Relaxed structures: amorphous B64Si31Al5 oxide

A learned potential made each cell by melting and quenching, and DFT then relaxed it at 0 K.

A cell of the glass, with its volume free (Al2B24O63Si12), relaxed in r2SCAN+rVV10:
101
Lattice="11.103 0 0 0 11.103 0 0 0 11.103" pbc="T T T"
Si 6.994 2.462 0.222
O 5.712 3.439 0.214
O 3.431 4.049 0.202
O 8.524 5.593 0.186
O 1.958 9.516 0.325
B 7.253 6.096 0.38
O 8.339 10.089 0.415
Si 9.323 4.24 0.517
O 0.331 7.79 0.661
O 6.619 1 0.798
B 4.474 3.428 0.808
O 8.268 3.106 0.978
B 2.541 10.339 1.226
O 2.022 0.499 1.394
O 0.372 2.162 1.369
Si 7.406 10.872 1.499
O 10.48 4.319 1.639
O 6.747 6.178 1.635
B 0.758 0.879 1.701
O 3.689 9.975 1.845
O 4.269 2.76 1.979
B 0.146 7.768 2.022
B 11.005 3.16 2.169
O 6.259 9.972 2.182
O 11.023 11.079 2.307
O 9.982 7.471 2.462
O 8.413 0.353 2.614
B 5.176 2.091 2.762
O 1.223 7.994 2.817
Si 4.846 10.394 2.892
O 6.406 2.663 3.013
Si 6.756 6.657 3.165
O 4.859 0.863 3.251
B 9.146 8.201 3.251
Si 9.77 10.931 3.335
O 7.861 7.809 3.444
O 11.022 3.003 3.519
O 5.287 7.234 3.496
O 9.567 9.407 3.775
B 7.132 2.652 4.175
O 8.48 2.893 4.211
O 6.972 5.389 4.154
B 1.523 7.78 4.152
O 4.625 9.607 4.283
O 2.854 7.636 4.433
O 10.02 0.794 4.609
Si 9.975 2.419 4.595
Si 4.39 8.022 4.574
O 0.603 7.693 5.119
O 6.442 2.405 5.329
B 7.3 5.499 5.493
O 8.327 6.263 5.89
O 10.541 2.919 6.016
O 4.857 7.594 6.072
O 0.231 5.187 6.255
O 4.205 3.334 6.435
O 6.527 4.787 6.404
Si 5.827 3.337 6.488
Al 0.54 6.873 6.62
B 10.983 4.005 6.67
B 4.502 7.998 7.325
O 2.328 2.33 7.485
B 3.387 3.205 7.523
Al 8.594 6.711 7.534
O 3.867 9.211 7.475
O 10.214 7.605 7.562
O 1.829 6.814 7.766
O 6.135 2.625 7.92
O 8.495 2.924 7.884
B 1.991 1.112 8.011
O 10.963 9.87 7.979
O 10.69 3.831 8.121
B 3.969 10.408 8.11
O 2.87 0.102 8.166
B 9.186 4.021 8.238
O 7.348 7.675 8.171
O 0.689 0.973 8.433
O 8.793 5.252 8.431
O 4.816 7.227 8.423
B 10.248 8.759 8.358
B 7.328 2.573 8.536
O 3.6 3.986 8.627
O 5.153 10.857 8.652
B 10.929 11.062 8.695
B 1.932 6.995 9.091
O 7.472 10.66 9.092
B 6.192 10.175 9.217
Si 6.185 7.539 9.253
B 0.036 3.756 9.47
O 9.425 8.791 9.457
O 9.973 0.171 9.669
O 1.377 8.106 9.678
O 7.459 2.222 9.822
O 1.297 3.784 9.848
Si 2.764 4.496 9.915
O 2.534 6.084 9.943
O 5.98 9.02 9.93
Si 8.771 10.203 9.963
O 10.033 3.706 10.248
O 6.478 6.476 10.425
B 1.258 8.442 11.005

A cell of the glass, with its volume free (Al2B24O61Si11), relaxed in r2SCAN+rVV10:
98
Lattice="10.9597 0 0 0 10.9597 0 0 0 10.9597" pbc="T T T"
O 5.446 0.508 0.027
B 10.017 1.083 0.111
O 2.675 5.443 0.079
O 8.679 1.101 0.374
O 1.851 7.615 0.614
B 2.996 2.267 0.824
O 5.97 6.96 0.911
O 10.906 0.525 0.978
B 5.614 1.463 0.951
Si 6.867 8.305 0.993
O 8.418 7.902 1.146
O 4.457 2.172 1.319
O 8.542 3.264 1.278
B 2.315 4.903 1.283
B 1.209 0.394 1.434
O 2.205 1.311 1.435
B 8.169 1.879 1.467
O 5.404 4.772 1.639
O 6.705 1.774 1.664
O 2.772 3.64 1.652
B 5.442 6.101 1.839
O 9.034 5.442 1.874
Si 1.303 7.194 2.102
O 1.47 10.166 2.085
B 8.44 4.25 2.159
O 1.646 5.6 2.243
O 6.437 9.268 2.24
Si 9.149 6.992 2.253
O 10.696 7.428 2.317
Al 4.425 3.598 2.439
O 4.083 9.582 2.446
O 8.81 1.416 2.751
B 5.363 9.843 2.799
O 4.952 6.681 3.007
Si 2.58 9.552 3.062
O 2.128 8.003 3.242
O 7.765 4.12 3.391
O 8.353 7.273 3.639
B 8.306 0.876 3.808
O 5.62 10.813 3.77
O 4.701 2.444 3.963
O 4.216 4.665 4.057
B 4.77 6.025 4.192
O 8.547 10.637 4.34
O 2.618 10.375 4.455
Si 5.632 1.199 4.563
O 7.246 1.762 4.574
Si 7.443 3.509 4.81
B 4.689 3.626 4.943
B 8.685 7.671 4.886
O 5.988 3.803 5.418
O 5.112 6.499 5.359
O 9.769 7.065 5.479
O 7.999 8.674 5.517
B 8.197 10.01 5.526
B 2.08 10.684 5.654
O 8.482 3.902 5.951
O 5.128 1.05 6.086
O 3.75 3.287 6.126
O 2.478 0.911 6.248
O 1.163 9.917 6.317
O 0.582 4.565 6.635
O 8.073 10.783 6.616
Si 3.784 1.67 6.746
O 2.608 5.718 6.667
B 1.239 5.757 6.709
B 10.333 7.396 6.682
B 8.38 4.992 6.875
O 7.417 5.9 6.879
O 0.642 6.954 6.943
Al 5.746 6.372 6.991
Si 3.497 4.561 7.352
B 10.513 4.162 7.457
O 9.705 8.256 7.527
B 1.523 9.364 7.549
O 9.466 5.03 7.719
O 2.806 8.966 7.668
O 4.932 5.015 7.757
O 5.178 7.754 7.87
O 10.645 2.962 8.035
Si 8.179 0.112 8.204
O 8.718 1.631 8.342
O 3.86 1.757 8.345
B 10.197 9.232 8.346
O 2.673 3.782 8.496
O 0.591 9.347 8.551
Si 3.942 8.356 8.666
B 9.924 2.087 8.801
O 6.683 10.936 8.755
O 9.303 10.112 8.887
B 3.135 2.654 9.145
O 4.421 9.655 9.516
O 3.212 7.257 9.631
O 10.539 1.642 9.924
Si 5.823 10.3 9.956
O 2.889 2.425 10.417
O 6.735 9.146 10.606
B 2.578 6.804 10.729

A cell of the glass, with its volume free (Al2B24O63Si12), relaxed in r2SCAN+rVV10:
101
Lattice="11.0624 0 0 0 11.0624 0 0 0 11.0624" pbc="T T T"
Si 3.099 1.824 0.135
O 8.401 2.926 0.076
B 4.135 8.731 0.399
Si 9.429 9.346 0.461
O 2.501 3.134 0.857
B 8.819 5.546 0.908
O 1.619 9.58 0.978
O 7.453 5.509 1.055
Si 4.735 10.6 1.068
O 9.313 10.833 1.097
O 3.715 0.785 1.23
B 8.268 2.693 1.421
O 9.498 8.145 1.544
B 6.697 4.534 1.617
O 6.222 11.002 1.566
B 9.871 0.805 1.716
O 5.343 4.724 1.738
O 4.298 9.127 1.733
O 0.908 4.88 2.006
O 9.633 5.305 1.971
O 0.187 0.795 2.132
O 9.163 1.904 2.096
O 7.261 3.344 2.056
B 10.918 5.708 2.247
Si 2.073 3.815 2.251
Al 1.115 10.193 2.505
B 10.459 8.113 2.559
O 0.075 6.936 2.787
B 4.702 4.651 2.931
B 6.522 10.639 2.867
O 3.349 4.443 3.002
O 10.883 9.255 3.133
O 7.602 9.863 3.11
B 0.483 1.692 3.235
O 1.414 2.644 3.189
O 2.201 10.753 3.696
O 5.628 10.937 3.858
O 5.473 4.759 4.08
O 10.802 1.404 4.321
O 5.584 2.195 4.333
O 8.386 7.98 4.286
B 7.933 9.276 4.314
B 5.077 0.944 4.488
Si 5.37 3.574 5.178
Si 2.717 10.861 5.209
O 4.014 0.762 5.314
B 8.524 7.406 5.54
O 7.824 9.914 5.5
O 3.879 3.7 5.776
Si 0.14 1.27 5.873
O 3.048 9.44 5.87
O 9.783 7.249 6.048
O 1.594 0.62 6.076
O 7.394 7.035 6.216
B 3.61 8.297 6.344
O 6.454 3.563 6.382
O 10.114 0.214 6.485
O 4.97 8.192 6.485
O 11.037 2.683 6.611
O 2.749 7.267 6.643
Al 8.345 11.05 6.637
O 7.589 1.489 6.69
O 1.847 4.086 6.83
B 3.198 3.827 6.932
B 6.713 2.399 7.119
Si 6.231 7.511 7.23
O 0.015 9.242 7.349
B 0.963 3.224 7.402
Si 10.543 7.717 7.407
O 0.703 6.721 7.734
B 10.512 10.452 7.739
B 2.064 6.888 7.758
O 5.708 6.224 8.074
O 3.752 3.65 8.151
O 8.943 10.245 8.166
O 6.006 2.176 8.276
O 6.886 8.608 8.254
O 0.173 0.21 8.61
O 9.404 7.706 8.578
O 1.126 2.763 8.668
B 6.414 5.38 8.881
O 7.769 5.515 8.944
O 2.792 6.694 8.921
Si 8.335 8.869 8.909
Si 4.96 3.134 9.07
O 9.423 3.809 9.26
Si 0.627 1.458 9.489
O 5.788 4.409 9.619
B 8.82 5.012 9.627
B 2.737 7.587 9.94
O 1.735 8.52 9.896
O 4.331 2.251 10.256
B 9.449 2.862 10.251
O 1.885 1.067 10.427
O 10.417 1.919 10.413
O 8.199 9.113 10.497
O 10.773 9.344 10.626
O 9.355 5.666 10.715
O 4.564 9.831 10.671
B 1.052 9.176 10.889
O 3.658 7.569 10.964

A cell of the glass, with its volume free (Al2B24O63Si12), relaxed in r2SCAN+rVV10:
101
Lattice="11.2583 0 0 0 11.2583 0 0 0 11.2583" pbc="T T T"
O 0.619 9.521 0.046
O 9.323 4.945 0.142
O 9.319 7.696 0.071
B 3.921 7.467 0.229
O 2.658 7.931 0.318
Si 1.064 8 0.3
Si 0.827 11.063 0.412
O 3.506 2.512 0.497
O 7.08 6.392 0.457
Si 8.688 6.315 0.68
O 7.251 10.95 0.94
B 7.261 1.073 0.956
Si 6.409 7.742 1.074
O 4.806 7.834 1.201
B 3.592 3.104 1.717
O 0.483 7.471 1.723
O 4.508 4.161 1.755
O 0.654 11.233 2.012
O 7.85 1.654 2.063
O 8.907 6.457 2.292
O 7.224 8.191 2.429
O 2.882 2.695 2.774
B 4.717 4.958 2.825
B 8.363 7.594 2.894
O 5.587 5.981 2.954
B 0.937 7.647 3.011
O 2.209 8.038 3.249
Si 11.144 0.379 3.351
Si 8.232 0.895 3.445
O 11.043 2.027 3.446
O 9.549 11.229 3.367
B 10.145 2.862 3.946
O 3.953 4.818 4.04
O 9.072 8.078 3.955
O 6.92 0.365 4.141
O 10.242 4.187 4.078
O 0.118 7.366 4.078
O 8.839 2.253 4.421
Al 3.147 3.253 4.405
B 10.073 7.221 4.38
B 2.896 8.383 4.416
Al 4.916 6.301 4.576
O 0.667 10.956 4.573
O 3.93 7.664 4.848
B 2.012 10.761 4.893
B 9.515 4.898 5.02
O 2.77 0.622 5.06
O 2.523 9.527 5.079
O 4.399 2.269 5.17
O 9.668 6.206 5.23
B 4.113 0.964 5.258
O 1.705 3.522 5.321
B 6.358 11.05 5.285
B 8.199 2.938 5.571
O 5.045 11.247 5.555
O 8.569 4.211 5.761
O 6.028 5.837 5.778
O 7.139 10.258 6.03
O 7.387 2.232 6.347
B 1.337 3.717 6.574
O 11.235 3.892 6.912
B 7.702 9.596 7.065
Si 5.973 5.461 7.314
O 7.262 8.337 7.343
B 6.671 2.66 7.489
O 2.231 3.835 7.612
O 6.103 3.862 7.59
O 8.729 10.214 7.723
O 4.551 5.933 7.923
O 7.15 6.146 8.179
O 0.082 6.229 8.156
B 7.729 7.36 8.187
Si 10.822 4.705 8.251
O 6.577 1.736 8.475
O 9.261 4.404 8.704
O 2.274 6.824 8.796
B 2.545 3.519 8.9
B 9.132 10.531 8.977
B 0.953 6.744 9.1
O 8.772 7.529 9.052
O 9.405 0.6 9.207
Si 3.594 5.977 9.198
O 2.332 2.259 9.386
O 0.108 4.127 9.731
O 3.175 4.471 9.658
Si 6.097 1.077 9.847
O 4.505 0.959 9.936
O 6.677 10.808 9.883
O 9.303 9.657 10.026
B 9.12 8.294 10.114
Si 9.785 3.962 10.221
B 9.963 1.235 10.272
O 0.465 7.143 10.311
O 4.341 6.681 10.452
Si 3.134 1.517 10.587
O 9.454 2.458 10.638
O 10.972 0.732 10.998
O 2.271 0.268 11.14
B 6.895 10.19 11.092
O 6.714 1.797 11.197
O 6.736 8.864 11.174

A cell of the glass, with its volume free (Al2B24O61Si11), relaxed in r2SCAN+rVV10:
98
Lattice="11.4395 0 0 0 11.4395 0 0 0 11.4395" pbc="T T T"
O 6.953 6.907 0.186
O 4.287 7.391 0.202
O 1.025 6.616 0.287
O 4.271 3.904 0.395
Al 3.146 8.689 0.365
O 9.291 6.916 0.537
B 1.246 11.366 0.504
O 1.018 4.275 0.714
O 0.302 10.376 0.767
O 5.982 10.904 0.859
B 0.522 5.519 0.951
O 2.14 0.245 1.498
O 0.168 2.186 1.529
B 0.841 3.346 1.728
O 11.019 5.683 1.928
B 11.026 10.26 1.931
Si 4.631 4.188 2.003
O 6.091 4.852 1.968
Si 9.485 6.223 1.98
O 2.643 9.12 1.958
B 5.619 11.241 2.122
O 8.46 5.004 2.158
O 10.374 11.375 2.407
B 7.29 4.409 2.481
Si 2.837 10.611 2.536
O 3.478 5.126 2.629
O 10.965 9.092 2.626
O 4.395 11.016 2.686
Si 10.943 1.395 2.804
O 4.577 2.758 2.761
O 6.558 0.46 2.873
O 1.328 3.632 2.97
O 9.723 2.344 3.206
O 9.303 7.216 3.237
O 7.268 3.324 3.289
Si 2.456 4.482 3.749
B 7.31 0.158 3.942
Si 10.325 8.298 3.886
O 0.544 1.183 4.011
O 2.128 10.821 3.998
Si 8.438 2.588 4.13
B 4.324 2.655 4.133
O 7.596 10.293 4.235
B 1.302 0.245 4.66
O 7.904 1.168 4.685
O 3.318 3.443 4.655
O 1.815 5.61 4.676
O 0.035 7.513 4.713
O 5.022 1.844 4.948
O 9.572 9.208 4.981
O 10.736 5.006 5.172
O 8.855 3.568 5.329
B 8.418 9.895 5.254
Si 0.46 6.116 5.387
B 9.876 4.269 5.922
O 1.233 0.207 6.029
B 5.498 2.272 6.184
O 5.976 3.572 6.191
O 8.087 10.19 6.528
O 10.517 1.166 6.622
B 0.36 0.752 6.936
O 0.708 6.213 6.982
B 6.449 4.417 7.15
O 5.488 1.49 7.255
O 9.878 4.199 7.284
O 5.776 5.582 7.367
B 9.538 1.1 7.603
B 8.748 3.492 7.711
B 8.707 10.2 7.748
O 7.588 4.192 7.883
O 7.116 7.474 7.907
O 8.789 2.166 8.006
O 1.483 8.189 8.002
B 1.003 6.907 8.084
O 0.714 0.881 8.242
O 9.28 11.339 8.206
B 6.147 6.557 8.254
O 8.769 9.105 8.555
B 8.087 7.95 8.749
Al 4.92 1.288 8.842
O 2.104 10.229 8.93
O 3.214 1.202 9.013
B 1.838 8.955 9.07
Si 1.89 0.38 9.241
O 0.828 6.361 9.35
O 5.485 6.608 9.446
O 5.198 2.893 9.733
O 5.707 0.089 9.763
O 8.494 7.192 9.815
O 1.894 8.277 10.361
O 6.075 9.013 10.432
B 1.217 7.019 10.468
O 1.288 0.51 10.73
B 4.738 3.401 10.764
Si 5.655 7.489 10.817
Si 5.368 10.434 10.86
B 8.225 7.019 11.133
O 3.801 10.108 11.067

A cell of the glass, with its volume free (AlB25O63Si12), relaxed in r2SCAN+rVV10:
101
Lattice="11.1783 0 0 0 11.1783 0 0 0 11.1783" pbc="T T T"
O 2.703 5.115 0.087
B 0.263 3.288 0.181
Al 2.998 3.433 0.226
O 1.458 2.679 0.33
O 10.444 6.048 0.372
Si 10.475 7.66 0.589
B 4.761 0.373 0.664
Si 3.603 6.278 0.724
O 3.441 0.282 1.009
O 10.362 3.102 1.026
B 2.589 10.379 1.007
O 5.04 5.622 1.141
O 9.094 8.284 1.144
O 4.454 3.276 1.17
Si 7.367 0.054 1.343
B 5.382 4.279 1.29
O 6.714 4.008 1.516
O 5.742 11.063 1.455
O 0.47 7.974 1.641
O 7.783 1.536 1.773
O 2.939 7.005 2.006
O 2.499 9.6 2.108
B 8.615 8.859 2.283
O 8.021 10.089 2.267
B 10.224 3.356 2.355
Si 1.864 8.137 2.422
Si 7.525 2.975 2.463
O 8.98 3.543 2.886
O 0.156 3.455 3.146
O 8.734 8.18 3.458
O 6.625 2.778 3.786
O 1.639 8.125 4.02
O 6.347 0.501 4.193
B 5.827 1.776 4.229
O 2.345 2.713 4.332
Si 0.745 2.887 4.524
B 3.285 1.755 4.563
O 4.586 2.141 4.656
B 6.019 10.459 4.718
O 2.897 0.461 4.761
O 0.045 1.484 4.909
Si 7.96 8.262 4.876
O 6.983 9.524 4.878
O 1.061 6.064 5.04
O 7.201 6.854 5.089
B 1.361 7.405 5.139
O 4.775 10.14 5.155
B 3.546 10.637 5.434
O 0.497 3.898 5.772
O 7.457 4.639 5.869
O 8.725 2.657 6.012
O 9.076 8.456 6.046
O 9.093 0.343 6.062
Si 10.712 0.578 6.128
B 0.794 5.182 6.061
B 7.001 5.918 6.058
O 0.269 10.324 6.11
B 8.267 1.41 6.27
O 1.385 7.996 6.364
B 8.31 3.845 6.548
O 2.921 10.073 6.494
O 6.968 1.314 6.725
Si 1.454 9.53 6.868
O 6.195 6.258 7.118
B 9.488 7.694 7.082
O 9.033 6.397 7.17
O 0.808 5.603 7.374
O 11.082 1.259 7.571
B 6.317 0.794 7.79
O 8.846 4.167 7.784
O 5.047 1.298 8.02
B 5.247 5.949 8.014
O 10.357 8.144 8.028
B 9.214 5.426 8.14
O 2.692 4.505 8.205
B 1.876 5.625 8.207
O 5.057 4.64 8.501
O 4.462 6.948 8.489
O 1.383 9.696 8.481
O 6.843 11.02 8.604
B 10.544 0.909 8.779
B 3.849 4.092 8.753
O 9.187 0.903 8.961
O 2.171 6.689 9.01
O 2.798 0.592 9.228
B 9.996 8.659 9.236
O 8.879 9.451 9.246
Si 4.178 1.369 9.368
O 9.635 5.762 9.381
B 3.446 7.017 9.416
Si 8.205 10.886 9.475
Si 1.565 10.802 9.642
O 3.764 2.979 9.654
O 0.176 0.458 9.786
O 11.153 4.145 10.293
O 10.735 8.382 10.341
B 10.399 5.281 10.412
O 5.077 0.935 10.626
O 3.747 7.389 10.697
O 7.843 11.033 11.01
O 1.858 10.095 11.064
